Relaxed structures from a DFT study of the Σ41 (540)[001] symmetric tilt grain boundary in fcc Ag

They can include metastable forms and reference structures, such as a clean host or a free molecule. Learned potentials proposed many of the starting structures, and made any amorphous part.

The cleaved cell (Ag158), relaxed in r2SCAN:
158
Lattice="8.2101 0 0 -2.0525 13.1426 0 0 0 38.704" pbc="T T F"
Ag 4.106 8.135 6.309
Ag 2.041 9.658 7.468
Ag 6.166 9.656 7.474
Ag 2.03 6.786 7.636
Ag 6.179 6.783 7.639
Ag 2.046 3.891 7.849
Ag 6.164 3.889 7.86
Ag 2.053 0.969 8.215
Ag 6.158 0.974 8.193
Ag 0.001 11.252 8.601
Ag 4.105 11.27 8.59
Ag 0.002 8.375 8.913
Ag 4.106 5.471 9.047
Ag 4.105 8.391 9.013
Ag 0.001 5.474 9.064
Ag 0.003 2.568 9.306
Ag 4.102 2.571 9.292
Ag 2.05 12.834 9.738
Ag 6.159 12.833 9.742
Ag 2.04 10.004 10.279
Ag 6.166 10.007 10.281
Ag 2.035 7.092 10.497
Ag 6.173 7.095 10.496
Ag 2.053 4.185 10.642
Ag 6.155 4.182 10.655
Ag 2.052 1.273 11.027
Ag 6.157 1.276 10.985
Ag -0.001 11.581 11.529
Ag 4.103 11.587 11.524
Ag 4.104 8.709 11.84
Ag -0.003 8.709 11.852
Ag -0.004 5.794 11.984
Ag 4.105 5.802 11.963
Ag 0.012 2.882 12.196
Ag 4.09 2.882 12.196
Ag 0.009 0.006 12.728
Ag 4.095 0.007 12.726
Ag 2.059 10.318 13.195
Ag 6.147 10.317 13.196
Ag 2.051 7.433 13.378
Ag 6.155 7.427 13.384
Ag 2.054 4.514 13.487
Ag 6.154 4.506 13.499
Ag 6.157 1.597 13.789
Ag 2.052 1.569 13.934
Ag -0.002 11.876 14.487
Ag 4.102 11.929 14.519
Ag 4.093 6.134 14.85
Ag -0.003 9.037 14.775
Ag 4.102 9.042 14.759
Ag 0.006 6.132 14.858
Ag 0.032 3.197 15.019
Ag 4.069 3.196 15.025
Ag 0.029 0.3 15.724
Ag 4.068 0.302 15.726
Ag 2.082 10.638 16.172
Ag 6.126 10.636 16.168
Ag 2.052 4.789 16.338
Ag 6.148 4.836 16.317
Ag 2.054 7.737 16.277
Ag 6.147 7.74 16.281
Ag 6.156 1.927 16.493
Ag 2.046 1.841 16.891
Ag -0.002 12.157 17.486
Ag 4.104 12.369 17.645
Ag 0.005 6.37 17.731
Ag 4.092 6.381 17.732
Ag -0.001 9.302 17.703
Ag 4.102 9.358 17.716
Ag -0.029 3.422 17.793
Ag 4.124 3.419 17.796
Ag 6.153 1.809 19.142
Ag 2.051 4.892 19.149
Ag 0.489 0.72 19.151
Ag 3.608 0.72 19.151
Ag 6.15 4.94 19.153
Ag 2.057 7.9 19.168
Ag 6.147 7.896 19.169
Ag 2.052 10.9 19.161
Ag 6.153 10.893 19.164
Ag -0.027 3.412 20.495
Ag 4.123 3.417 20.498
Ag 0.006 6.366 20.58
Ag 4.092 6.375 20.585
Ag -0.001 9.294 20.624
Ag 4.103 9.353 20.614
Ag 4.103 12.354 20.681
Ag -0.001 12.149 20.825
Ag 2.049 1.837 21.412
Ag 6.154 1.914 21.79
Ag 2.051 4.779 21.957
Ag 6.154 4.822 21.985
Ag 2.056 7.722 22.06
Ag 6.152 7.722 22.055
Ag 2.077 10.615 22.158
Ag 6.132 10.614 22.16
Ag 0.03 0.279 22.559
Ag 4.069 0.282 22.568
Ag 0.032 3.177 23.261
Ag 4.071 3.179 23.265
Ag 0.008 6.114 23.457
Ag 4.095 6.116 23.462
Ag -0.001 9.009 23.572
Ag 4.106 9.019 23.567
Ag -0.001 11.848 23.835
Ag 4.102 11.901 23.798
Ag 2.052 1.55 24.357
Ag 6.161 1.569 24.49
Ag 2.051 4.492 24.809
Ag 6.164 4.481 24.8
Ag 2.052 7.402 24.972
Ag 6.16 7.398 24.962
Ag 2.063 10.28 25.143
Ag 6.15 10.28 25.144
Ag -2.037 13.117 25.542
Ag 2.041 13.116 25.546
Ag 0.021 2.86 26.07
Ag 4.093 2.857 26.071
Ag 0.001 5.78 26.332
Ag 4.112 5.775 26.328
Ag -0.001 8.678 26.508
Ag 4.108 8.676 26.503
Ag 0 11.53 26.801
Ag 4.109 11.548 26.784
Ag 2.054 1.243 27.271
Ag 6.163 1.26 27.299
Ag 6.16 4.148 27.656
Ag 2.061 4.154 27.664
Ag 2.07 7.063 27.872
Ag 6.147 7.061 27.87
Ag 2.078 9.942 28.092
Ag 6.137 9.941 28.093
Ag 2.072 12.808 28.462
Ag 6.146 12.811 28.465
Ag 0.013 2.544 28.915
Ag 4.103 2.537 28.911
Ag 0.005 5.451 29.182
Ag 4.112 5.452 29.196
Ag 0.004 8.337 29.384
Ag 4.109 8.335 29.479
Ag 0.004 11.231 29.664
Ag 4.11 11.209 29.769
Ag 2.058 0.936 30.208
Ag 6.167 0.929 30.206
Ag 2.05 3.827 30.569
Ag 6.174 3.827 30.559
Ag 2.11 6.742 30.799
Ag 6.113 6.744 30.799
Ag 2.103 9.616 30.997
Ag 6.119 9.619 30.995
Ag 2.068 12.479 31.328
Ag 6.156 12.484 31.327
Ag 0 2.232 31.702
Ag 4.119 2.204 31.7
Ag 4.114 5.086 31.967
Ag 0.005 5.181 31.971
Ag 0.005 8.038 32.166
Ag 0.005 10.866 32.395
